Relaxed structures from a DFT study of an O vacancy near the interface of amorphous Al2O3 on amorphous In3GaZn2O8

They can include metastable forms and reference structures, such as a clean host or a free molecule. Learned potentials proposed many of the starting structures, and made any amorphous part.

A reaction's end (Al52Ga10H2In30O157Zn20), relaxed in r2SCAN:
271
Lattice="11 0 0 0 11 0 0 0 26.1985" pbc="T T T"
O 0.356 10.195 0.17
In 8.329 3.513 0.276
O 7.55 9.431 0.256
O 5.649 6.984 0.537
In 2.499 3.782 0.576
Zn 3.486 0.549 0.757
Zn 6.904 0.186 0.86
O 9.335 5.191 0.927
Ga 5.763 5.149 1.073
In 3.596 7.353 1.128
In 9.416 9.178 1.123
O 5.942 3.155 1.155
O 1.465 7.929 1.249
O 3.866 5.176 1.409
In 0.158 6.157 1.443
Zn 10.992 2.577 1.606
H 4.377 9.04 1.635
O 9.132 2.292 1.71
H 2.837 10.459 1.825
O 3.257 2.158 1.937
Zn 1.304 9.909 1.926
O 1.033 4.083 2.267
O 9.459 7.517 2.407
O 5.823 0.118 2.465
O 0.766 0.944 2.57
Zn 8.505 5.717 2.621
O 8.81 10.586 2.566
O 6.595 5.574 2.74
In 5.305 2.126 2.823
O 4.023 7.111 3.247
Zn 4.051 5.116 3.435
Ga 10.28 0.184 3.514
Ga 2.304 1.568 3.463
Zn 8.8 2.785 3.527
In 4.347 9.438 3.453
O 0.582 6.567 3.62
O 0.211 9.531 3.598
O 7.124 1.982 3.962
O 9.433 4.543 3.993
Ga 10.176 7.76 4.129
O 3.544 0.359 4.198
O 4.675 3.51 4.245
O 6.171 8.917 4.234
In 7.25 10.71 4.184
In 0.62 4.454 4.32
Zn 2.345 7.12 4.298
In 6.372 6.853 4.525
O 9.972 1.571 4.627
O 1.748 2.577 4.899
O 2.594 5.282 4.87
O 8.521 7.146 5.015
O 2.977 8.758 5.136
Zn 1.197 9.509 5.313
O 8.839 10.184 5.576
In 6.29 2.867 5.671
O 6.822 4.987 5.679
O 10.846 8.136 5.885
Zn 4.272 0.476 6
O 6.315 0.497 5.99
In 8.925 5.034 6.041
In 3.128 3.88 6.207
O 0.061 4.849 6.31
O 5.147 6.931 6.267
In 9.14 1.065 6.489
Zn 1.172 1.582 6.529
O 4.473 2.338 6.619
O 8.126 2.969 6.767
In 8.851 8.426 6.838
O 1.247 10.647 6.825
Zn 0.371 6.583 7.043
In 3.884 8.276 7.089
Zn 5.852 5.494 7.321
O 10.628 1.879 7.586
O 4.273 10.308 7.594
O 2.093 2.851 7.743
O 9.352 6.46 7.651
O 1.788 7.768 7.834
O 7.147 8.751 7.997
In 6.397 10.766 8.003
O 4.173 4.7 8.078
Ga 0.934 9.479 8.182
O 8.325 0.548 8.379
In 3.971 2.54 8.708
O 10.177 9.178 8.776
O 5.931 1.722 8.909
In 7.765 2.781 8.864
O 6.828 4.834 8.916
In 0.372 3.028 9.106
Zn 8.641 5.609 9.242
O 4.347 8.041 9.228
O 9.443 3.859 9.694
Zn 2.295 7.492 9.781
O 1.787 9.665 9.823
In 6.552 8.175 9.923
In 3.92 10.108 9.86
O 3.231 1.08 10.007
In 9.281 0.069 10.138
In 4.834 5.188 10.053
O 6.038 10.22 10.195
Ga 10.167 8.057 10.319
O 10.828 1.375 10.436
O 1.844 3.735 10.388
O 8.509 7.21 10.404
O 0.54 6.904 10.588
Zn 1.467 0.44 10.671
O 4.63 3.239 10.728
Zn 5.954 1.615 10.915
O 7.951 1.659 10.864
O 3.208 6.301 11.046
O 6.017 6.495 11.15
O 9.866 9.517 11.505
Ga 2.997 2.741 11.57
In 9.255 2.922 11.836
In 1.433 5.308 11.831
O 3.714 9.527 12
Zn 7.886 6.365 12.124
O 2.095 1.286 12.331
In 4.479 7.476 12.286
O 10.855 3.995 12.408
O 7.954 4.507 12.572
O 5.298 1.228 12.684
O 6.239 8.575 12.661
Zn 5.511 10.345 12.772
O 2.891 4.074 12.852
O 10.009 1.399 13.315
Ga 9.916 8.96 13.283
O 8.696 7.56 13.481
Ga 0.829 1.433 13.612
In 2.451 9.465 13.642
O 0.618 8.375 13.725
O 0.91 5.657 14.009
O 3.402 7.522 14.004
Al 10.957 4.214 14.133
Ga 5.879 2.052 14.195
O 5.677 3.898 14.231
Al 7.532 4.205 14.261
Zn 3.851 4.509 14.349
O 7.688 2.405 14.474
In 7.124 8.498 14.565
O 1.306 10.943 14.585
O 6.341 10.445 14.663
O 0.916 2.876 14.75
O 9.405 9.915 14.812
Al 0.748 7.082 14.938
O 9.434 4.494 14.986
In 9.131 1.071 15.218
O 7.272 5.696 15.339
O 3.054 9.379 15.72
O 10.201 7.239 15.848
Al 3.636 7.631 15.849
O 5.231 1.566 15.919
O 4.044 5.758 15.903
Al 8.968 5.949 15.93
O 5.615 7.676 15.939
O 1.914 6.88 16.218
Al 6.131 0.056 16.277
O 2.988 3.517 16.303
Al 9.759 8.945 16.293
Al 1.807 10.513 16.273
Al 5.768 5.845 16.384
Al 1.213 2.638 16.508
O 8.073 8.463 16.616
O 10.374 2.055 16.715
Al 2.369 5.189 16.695
O 7.81 0.39 16.797
O 2.031 1.131 16.895
O 0.271 9.707 16.949
Al 4.527 2.862 16.951
O 0.626 4.308 17.072
O 5.729 4.173 17.223
Al 9.767 3.57 17.432
O 5.488 9.848 17.395
O 8.875 5.145 17.509
Al 6.533 8.277 17.483
O 8.028 2.869 17.858
O 3.85 7.753 17.862
O 6.617 6.406 17.964
Al 7.261 4.449 18.113
O 2.579 10.246 18.229
Al 7.902 1.209 18.357
O 4.193 2.012 18.444
Al 4.084 9.405 18.354
O 2.535 5.311 18.451
Al 2.523 1.123 18.717
Al 0.819 9.615 18.685
O 1.416 2.575 18.83
Al 2.704 6.97 18.947
Al 1.095 4.379 19.086
O 6.465 0.588 19.202
O 10.171 3.498 19.233
O 1.314 7.995 19.175
O 6.828 8.559 19.243
O 10.144 9.095 19.311
O 9.311 0.879 19.39
Al 10.87 1.855 19.549
O 0.018 5.75 19.498
O 0.776 0.212 19.573
Al 7.206 6.827 19.683
Al 5.048 1.528 19.948
O 7.496 4.742 19.875
Al 10.656 7.445 19.943
Al 9.417 5.048 20.026
O 8.908 6.82 20.075
O 4.53 9.365 20.151
Al 6.378 9.987 20.318
Al 9.464 10.354 20.297
O 3.347 0.867 20.403
O 3.433 6.799 20.541
O 5.883 2.841 20.927
O 1.825 4.329 20.893
O 5.919 6.401 20.85
O 7.964 10.207 21.121
O 0.409 1.92 21.291
Al 6.101 4.654 21.29
Al 4.821 7.77 21.3
O 5.543 0.358 21.423
Al 0.932 0.204 21.469
Al 3.776 10.466 21.509
Al 2.948 5.503 21.619
O 2.056 9.836 21.566
O 9.77 4.682 21.743
O 0.153 7.434 21.657
O 10.402 10.404 21.767
O 6.179 8.761 21.969
Al 1.368 3.109 22.087
O 4.355 4.564 22.174
Al 6.411 1.709 22.252
Al 1.71 8.169 22.416
Al 0.176 5.772 22.561
O 3.641 8.311 22.59
O 8.106 2.135 22.693
Al 7.576 9.487 22.686
O 7.154 4.775 22.793
O 1.951 6.34 22.796
O 2.776 2.395 22.94
Al 8.703 3.861 22.892
O 0.716 4.094 23.331
O 3.944 10.89 23.345
O 0.978 0.439 23.441
Al 4.123 3.4 23.498
O 9.025 8.873 23.523
Al 10.492 10.015 23.473
O 5.556 2.355 23.675
O 7.016 10.953 23.662
Al 2.618 0.886 23.864
O 0.784 8.824 23.901
O 10.208 5.977 24.031
O 5.05 6.409 24.002
Al 8.308 1.192 24.233
Al 6.577 5.697 24.228
Al 4.147 7.847 24.208
Al 5.36 10.725 24.409
O 9.283 3.559 24.535
Al 9.351 7.386 24.521
O 9.79 0.328 24.571
O 7.628 7.035 24.826
O 5.394 9.017 24.835
Al 10.949 4.243 24.909
O 3.985 3.394 25.271
Al 0.448 0.802 25.354
O 2.852 8.022 25.379
O 2.27 0.854 25.541
O 6.574 4.49 25.529
Al 5.667 2.59 25.593
O 7.419 1.735 25.656
Al 1.08 8.492 25.675
O 0.344 2.554 25.832
Al 6.582 8.123 25.821
O 5.123 0.735 25.859
O 10.321 7.851 25.923
O 1.081 5.146 25.978

A reaction's end (Al52Ga10H2In30O157Zn20), relaxed in r2SCAN:
271
Lattice="11 0 0 0 11 0 0 0 26.1985" pbc="T T T"
O 7.603 9.452 0.171
O 0.417 10.15 0.239
In 8.302 3.495 0.299
O 5.574 7.047 0.522
In 2.485 3.675 0.572
Zn 7.004 0.184 0.89
Zn 3.528 0.291 0.861
O 9.271 5.166 0.98
In 3.477 7.208 1.02
Ga 5.756 5.155 1.05
In 9.457 9.174 1.102
O 5.963 3.14 1.152
O 1.429 7.831 1.204
O 3.86 5.116 1.394
In 0.108 6.112 1.434
Zn 0.001 2.514 1.613
O 9.144 2.239 1.696
O 3.256 2.052 1.9
Zn 1.557 9.846 1.976
H 6.767 7.872 2.152
O 1.034 4.019 2.273
O 5.807 0.076 2.417
O 9.475 7.488 2.365
H 7.087 8.458 2.477
O 8.767 10.552 2.546
O 0.817 0.877 2.564
O 6.51 5.621 2.748
Zn 8.445 5.727 2.671
In 5.275 2.097 2.804
O 3.93 7.278 3.072
Zn 4.097 5.17 3.409
In 4.114 9.573 3.365
Ga 10.272 0.143 3.458
Ga 2.293 1.621 3.475
Zn 8.803 2.754 3.514
O 0.56 6.552 3.61
O 0.2 9.494 3.558
O 7.106 1.964 3.929
O 9.402 4.528 3.997
Ga 10.163 7.775 4.09
O 4.682 3.529 4.195
In 7.157 10.705 4.212
O 3.581 0.514 4.255
In 0.615 4.477 4.306
Zn 2.319 7.16 4.251
O 5.873 9.045 4.386
O 9.98 1.53 4.586
In 6.324 6.973 4.559
O 2.643 5.326 4.806
O 1.72 2.636 4.898
O 8.46 7.213 4.951
O 2.888 8.778 5.149
Zn 1.119 9.528 5.323
In 6.281 2.925 5.618
O 8.78 10.19 5.554
O 6.809 5.049 5.664
O 10.79 8.139 5.864
Zn 4.301 0.55 6.037
O 6.343 0.584 6.034
In 8.912 5.029 6.037
In 3.101 3.939 6.205
O 5.052 6.912 6.246
O 0.07 4.889 6.291
In 9.11 1.079 6.454
Zn 1.139 1.614 6.511
O 4.484 2.432 6.619
O 8.106 3.002 6.734
In 8.827 8.44 6.815
O 1.147 10.681 6.826
Zn 0.354 6.615 7.036
In 3.855 8.332 7.051
Zn 5.815 5.502 7.307
O 10.578 1.988 7.518
O 9.315 6.468 7.62
O 4.262 10.353 7.595
O 2.084 2.861 7.729
O 1.75 7.802 7.83
O 7.11 8.758 7.954
In 6.396 10.79 8.015
O 4.131 4.742 8.089
Ga 0.904 9.506 8.192
O 8.331 0.572 8.37
In 3.963 2.57 8.701
In 7.757 2.793 8.837
O 10.147 9.191 8.78
O 5.921 1.74 8.925
O 6.801 4.849 8.898
In 0.355 3.047 9.085
Zn 8.615 5.623 9.225
O 4.322 8.067 9.196
O 9.421 3.877 9.684
Zn 2.284 7.513 9.764
O 1.779 9.689 9.819
In 6.527 8.17 9.877
In 3.916 10.131 9.858
O 3.228 1.105 10.005
In 4.81 5.213 10.049
In 9.262 0.079 10.143
O 6.041 10.21 10.186
Ga 10.149 8.07 10.319
O 10.821 1.383 10.392
O 1.828 3.753 10.375
O 8.489 7.223 10.388
O 0.526 6.92 10.579
Zn 1.461 0.462 10.661
O 4.616 3.265 10.729
Zn 5.945 1.669 10.927
O 7.943 1.673 10.863
O 3.193 6.331 11.041
O 6 6.519 11.136
O 9.856 9.528 11.509
Ga 2.978 2.76 11.559
In 9.239 2.946 11.825
In 1.422 5.329 11.818
O 3.712 9.545 12
Zn 7.868 6.391 12.117
O 2.082 1.301 12.322
In 4.469 7.494 12.287
O 10.85 4.001 12.393
O 7.938 4.527 12.564
O 5.305 1.234 12.687
O 6.227 8.574 12.685
O 2.882 4.095 12.842
Zn 5.522 10.353 12.77
O 10.003 1.407 13.305
Ga 9.914 8.97 13.285
O 8.694 7.57 13.478
Ga 0.82 1.441 13.607
In 2.453 9.48 13.649
O 0.619 8.391 13.73
O 0.898 5.673 13.992
O 3.396 7.533 14.008
Al 10.954 4.225 14.117
Ga 5.88 2.056 14.203
O 5.673 3.903 14.233
Al 7.529 4.217 14.255
Zn 3.847 4.512 14.342
O 7.688 2.417 14.472
In 7.125 8.504 14.575
O 1.312 10.961 14.592
O 0.919 2.891 14.737
O 6.35 10.457 14.669
O 9.41 9.923 14.817
Al 0.749 7.09 14.934
O 9.432 4.506 14.965
In 9.127 1.078 15.213
O 7.273 5.701 15.34
O 3.049 9.383 15.73
O 10.202 7.245 15.846
O 5.234 1.568 15.928
O 4.045 5.759 15.903
Al 8.973 5.948 15.926
Al 3.633 7.633 15.853
O 5.615 7.676 15.947
O 1.912 6.873 16.217
Al 6.138 0.059 16.286
O 2.992 3.516 16.301
Al 9.762 8.951 16.297
Al 1.805 10.521 16.283
Al 5.77 5.844 16.386
Al 1.214 2.64 16.491
O 8.076 8.47 16.621
O 10.378 2.061 16.701
Al 2.373 5.187 16.7
O 7.818 0.394 16.801
O 2.03 1.139 16.908
Al 4.531 2.863 16.958
O 0.272 9.711 16.961
O 0.635 4.3 17.082
O 5.735 4.172 17.226
Al 9.777 3.564 17.445
O 5.492 9.848 17.401
O 8.885 5.139 17.502
Al 6.537 8.275 17.488
O 8.037 2.868 17.865
O 3.848 7.753 17.866
O 6.626 6.401 17.967
Al 7.269 4.449 18.113
O 2.581 10.252 18.238
Al 7.913 1.208 18.364
Al 4.085 9.406 18.356
O 4.202 2.018 18.457
O 2.543 5.307 18.456
Al 2.533 1.129 18.73
Al 0.826 9.615 18.699
O 1.425 2.571 18.864
Al 2.712 6.965 18.956
Al 1.111 4.372 19.1
O 6.472 0.585 19.201
O 10.178 3.492 19.243
O 1.323 7.992 19.186
O 6.831 8.549 19.247
O 10.155 9.091 19.329
O 9.322 0.882 19.398
O 0.032 5.742 19.514
O 0.777 0.206 19.598
Al 10.881 1.854 19.576
Al 7.216 6.818 19.688
O 7.506 4.736 19.878
Al 5.062 1.526 19.961
Al 9.428 5.039 20.038
Al 10.665 7.438 19.952
O 8.918 6.811 20.079
O 4.534 9.361 20.151
Al 6.386 9.984 20.314
Al 9.483 10.36 20.308
O 3.358 0.865 20.414
O 3.447 6.785 20.546
O 5.909 2.825 20.949
O 1.847 4.32 20.91
O 5.933 6.389 20.861
O 7.973 10.204 21.112
O 0.421 1.916 21.32
Al 6.122 4.639 21.299
Al 4.834 7.765 21.293
O 5.556 0.347 21.423
Al 0.945 0.204 21.496
Al 3.785 10.46 21.518
Al 2.966 5.496 21.637
O 2.061 9.834 21.577
O 0.16 7.427 21.667
O 9.782 4.668 21.751
O 10.406 10.421 21.792
O 6.189 8.755 21.966
Al 1.397 3.097 22.104
O 4.372 4.548 22.188
Al 6.444 1.679 22.27
Al 1.715 8.165 22.419
Al 0.183 5.762 22.572
O 3.648 8.312 22.578
O 8.137 2.13 22.708
Al 7.583 9.489 22.678
O 7.17 4.764 22.811
O 1.96 6.336 22.807
Al 8.726 3.857 22.917
O 2.789 2.375 22.974
O 0.732 4.085 23.339
O 3.965 10.883 23.346
O 1.006 0.43 23.486
Al 4.147 3.377 23.505
O 9.027 8.861 23.504
Al 10.491 10.001 23.487
O 7.039 10.967 23.645
O 5.575 2.328 23.691
Al 2.652 0.865 23.916
O 0.788 8.817 23.903
O 10.183 5.949 24.025
O 5.043 6.41 23.998
Al 6.572 5.7 24.225
Al 4.164 7.864 24.192
Al 8.35 1.192 24.251
Al 5.385 10.739 24.41
Al 9.336 7.372 24.501
O 9.816 0.295 24.621
O 9.309 3.508 24.564
O 7.616 7.036 24.825
O 5.405 9.028 24.815
Al 10.975 4.185 24.917
O 3.996 3.369 25.277
Al 0.505 0.736 25.395
O 2.857 8.038 25.358
O 2.334 0.751 25.607
Al 5.645 2.521 25.619
O 6.577 4.533 25.555
O 7.427 1.72 25.662
Al 1.062 8.477 25.676
O 0.427 2.505 25.841
Al 6.587 8.145 25.803
O 5.126 0.705 25.873
O 10.307 7.845 25.888
O 1.076 5.098 25.997

A reaction's end (Al52Ga10H2In30O157Zn20), relaxed in r2SCAN:
271
Lattice="11 0 0 0 11 0 0 0 26.1985" pbc="T T T"
O 0.663 10.223 0.115
In 8.369 3.478 0.269
O 7.424 9.395 0.283
In 2.508 3.585 0.533
O 5.534 6.993 0.555
Zn 3.536 0.303 0.656
Zn 6.813 0.171 0.843
O 9.333 5.174 0.936
H 3.712 9.752 0.95
In 3.44 7.221 0.993
Ga 5.72 5.114 1.069
O 5.909 3.114 1.159
O 1.351 7.803 1.164
In 9.212 9.035 1.236
O 3.817 5.09 1.415
In 0.18 6.015 1.487
Zn 10.995 2.463 1.627
O 9.127 2.27 1.738
O 3.232 1.946 1.895
Zn 1.247 9.758 1.96
O 1.032 3.982 2.287
O 5.757 0.032 2.473
O 9.369 7.404 2.471
O 0.763 0.812 2.6
Zn 8.455 5.62 2.632
O 8.742 10.56 2.566
O 6.528 5.579 2.748
In 5.236 2.059 2.822
O 3.869 7.301 3.047
H 2.496 9.664 2.964
Zn 4.043 5.135 3.391
Ga 10.225 0.11 3.532
Ga 2.288 1.501 3.478
Zn 8.773 2.738 3.547
In 4.231 9.469 3.533
O 0.553 6.523 3.63
O 0.045 9.425 3.651
O 7.083 1.927 3.939
O 9.411 4.501 4.02
O 4.67 3.516 4.222
Ga 10.134 7.706 4.171
O 6.09 8.88 4.186
In 7.189 10.671 4.205
O 3.632 0.472 4.281
In 0.619 4.418 4.327
Zn 2.313 7.14 4.273
O 9.95 1.52 4.622
In 6.415 6.85 4.567
O 2.637 5.299 4.816
O 1.737 2.563 4.887
O 8.504 7.132 5.082
O 2.949 8.688 5.271
Zn 1.159 9.444 5.312
In 6.296 2.861 5.639
O 8.794 10.148 5.597
O 6.831 4.969 5.686
O 10.836 8.077 5.933
O 6.321 0.479 6.026
Zn 4.284 0.495 6.087
In 8.936 4.992 6.078
In 3.144 3.872 6.161
O 0.084 4.828 6.315
O 5.167 6.928 6.278
In 9.136 1.029 6.498
Zn 1.177 1.562 6.528
O 4.509 2.376 6.639
O 8.123 2.944 6.76
O 1.191 10.623 6.807
In 8.863 8.406 6.895
Zn 0.381 6.548 7.089
In 3.883 8.238 7.148
Zn 5.85 5.472 7.326
O 10.624 1.897 7.561
O 4.275 10.296 7.64
O 2.106 2.848 7.715
O 9.359 6.416 7.682
O 1.777 7.739 7.891
O 7.153 8.741 8.045
In 6.406 10.754 8.037
O 4.155 4.729 8.085
Ga 0.929 9.459 8.182
O 8.334 0.544 8.401
In 3.972 2.572 8.713
O 10.173 9.157 8.786
O 5.924 1.717 8.923
In 7.76 2.77 8.861
O 6.82 4.819 8.925
In 0.375 3.025 9.088
Zn 8.624 5.595 9.273
O 4.355 8.037 9.271
O 9.44 3.845 9.695
Zn 2.282 7.502 9.826
O 1.786 9.676 9.821
In 3.918 10.126 9.875
O 3.224 1.105 10.016
In 6.554 8.185 9.977
In 4.827 5.207 10.058
In 9.27 0.073 10.17
O 6.036 10.232 10.227
Ga 10.161 8.05 10.335
O 10.823 1.38 10.427
O 1.839 3.729 10.381
O 8.505 7.203 10.425
O 0.533 6.907 10.629
Zn 1.457 0.443 10.667
O 4.629 3.256 10.73
Zn 5.95 1.64 10.925
O 7.944 1.661 10.88
O 3.203 6.303 11.07
O 6.014 6.487 11.179
O 9.859 9.517 11.514
Ga 2.996 2.724 11.56
In 9.257 2.931 11.831
In 1.437 5.298 11.837
O 3.711 9.537 12.006
Zn 7.887 6.361 12.144
O 2.086 1.273 12.332
In 4.477 7.485 12.3
O 10.85 4.01 12.414
O 7.951 4.503 12.572
O 6.244 8.59 12.649
O 5.281 1.244 12.687
Zn 5.514 10.362 12.758
O 2.882 4.051 12.852
O 10.003 1.404 13.307
Ga 9.918 8.964 13.292
O 8.695 7.564 13.49
Ga 0.821 1.44 13.61
In 2.446 9.489 13.647
O 0.621 8.383 13.726
O 0.925 5.657 14.028
O 3.394 7.547 14.009
Al 10.954 4.226 14.139
Ga 5.877 2.063 14.194
O 5.675 3.909 14.233
Al 7.532 4.212 14.263
Zn 3.843 4.5 14.346
O 7.685 2.413 14.479
In 7.125 8.518 14.559
O 1.289 10.954 14.593
O 0.907 2.881 14.748
O 6.346 10.465 14.655
O 9.403 9.925 14.812
Al 0.751 7.093 14.94
O 9.428 4.51 14.98
In 9.132 1.083 15.216
O 7.269 5.708 15.332
O 3.05 9.401 15.726
O 10.203 7.255 15.848
Al 3.633 7.651 15.848
O 5.23 1.58 15.919
O 4.04 5.772 15.89
Al 8.965 5.967 15.923
O 5.613 7.691 15.926
O 1.913 6.9 16.226
Al 6.138 0.074 16.272
O 2.987 3.53 16.29
Al 9.758 8.96 16.296
Al 1.797 10.531 16.279
Al 5.764 5.858 16.372
Al 1.205 2.65 16.505
O 8.071 8.475 16.611
O 10.368 2.072 16.714
Al 2.367 5.202 16.68
O 7.816 0.404 16.796
O 2.028 1.149 16.897
Al 4.526 2.878 16.945
O 0.262 9.73 16.959
O 0.624 4.321 17.066
O 5.728 4.189 17.218
Al 9.764 3.585 17.438
O 5.486 9.866 17.381
O 8.875 5.162 17.501
Al 6.526 8.293 17.47
O 3.85 7.779 17.845
O 8.027 2.889 17.858
O 6.615 6.422 17.953
Al 7.261 4.471 18.107
O 2.57 10.271 18.234
Al 4.078 9.432 18.335
Al 7.908 1.228 18.355
O 4.19 2.035 18.441
O 2.534 5.326 18.435
Al 2.522 1.148 18.721
Al 0.816 9.645 18.698
O 1.412 2.592 18.832
Al 2.693 6.991 18.913
Al 1.094 4.399 19.077
O 6.462 0.608 19.185
O 10.171 3.52 19.24
O 1.309 8.016 19.162
O 6.821 8.579 19.226
O 10.148 9.123 19.327
O 9.312 0.911 19.399
O 0.018 5.772 19.487
O 0.768 0.233 19.6
Al 10.875 1.878 19.569
Al 7.212 6.853 19.667
Al 5.052 1.554 19.942
O 7.504 4.768 19.869
Al 10.656 7.466 19.935
Al 9.421 5.075 20.03
O 8.911 6.846 20.062
O 4.524 9.399 20.129
Al 6.378 10.015 20.294
Al 9.484 10.392 20.309
O 3.35 0.895 20.403
O 3.438 6.822 20.498
O 5.929 6.431 20.835
O 5.905 2.867 20.905
O 1.83 4.351 20.87
O 7.967 10.22 21.095
Al 4.816 7.799 21.249
O 0.418 1.95 21.31
Al 6.112 4.684 21.27
O 5.556 0.387 21.414
Al 0.94 0.236 21.517
Al 3.773 10.491 21.5
Al 2.953 5.529 21.577
O 0.151 7.453 21.647
O 2.055 9.855 21.559
O 9.766 4.726 21.756
O 10.398 10.452 21.802
O 6.161 8.789 21.935
Al 1.386 3.148 22.081
O 4.377 4.614 22.127
Al 6.432 1.742 22.233
Al 1.707 8.188 22.392
Al 0.176 5.808 22.582
O 3.641 8.312 22.555
Al 7.564 9.489 22.646
O 8.136 2.127 22.695
O 7.156 4.778 22.789
O 1.961 6.355 22.766
O 2.824 2.477 22.908
Al 8.708 3.862 22.884
O 0.715 4.117 23.328
O 3.951 10.922 23.33
O 1.061 0.49 23.468
Al 4.17 3.477 23.476
O 8.988 8.842 23.47
Al 10.445 9.967 23.479
O 5.59 2.41 23.644
O 7.038 10.932 23.653
Al 2.692 0.996 23.866
O 0.765 8.825 23.867
O 5.043 6.374 24.029
O 10.256 6.044 24.08
Al 8.335 1.15 24.226
Al 6.58 5.674 24.238
Al 4.117 7.81 24.163
Al 5.375 10.704 24.369
O 9.289 3.622 24.526
Al 9.304 7.407 24.531
O 9.826 0.285 24.582
O 5.351 8.994 24.779
Al 10.964 4.229 24.915
O 7.594 7.027 24.853
O 4.045 3.459 25.245
Al 0.539 0.796 25.323
O 2.789 7.933 25.3
O 2.371 1.128 25.552
O 7.461 1.742 25.635
Al 5.691 2.589 25.573
O 6.599 4.497 25.568
Al 1.038 8.515 25.646
O 5.191 0.758 25.782
O 0.27 2.519 25.843
Al 6.487 8.094 25.805
O 10.207 8.043 25.897
O 1.123 5.052 26.006
